Relaxed crystal structures

Zr5N4 (I4/m), relaxed in r2SCAN:
{"group": "I4/m", "cell": {"a": 7.242, "c": 4.619}, "sites": [["Zr", "2a", 0, 0, 0], ["Zr", "8h", 0.1908, 0.3932, 0], ["N", "8h", 0.1003, 0.6982, 0]]}

Zr3BN (Cmcm), relaxed in r2SCAN:
{"group": "Cmcm", "cell": {"a": 3.355, "b": 10.717, "c": 8.361}, "sites": [["Zr", "4c", 0, 0.0771, 0.25], ["Zr", "8f", 0, 0.3643, 0.0673], ["B", "4c", 0, 0.7413, 0.25], ["N", "4a", 0, 0, 0]]}

Sc3ZrBN3 (Pm-3m), relaxed in r2SCAN:
{"group": "Pm-3m", "cell": {"a": 4.605}, "sites": [["Zr", "1a", 0, 0, 0], ["Sc", "3c", 0, 0.5, 0.5], ["B", "1b", 0.5, 0.5, 0.5], ["N", "3d", 0.5, 0, 0]]}
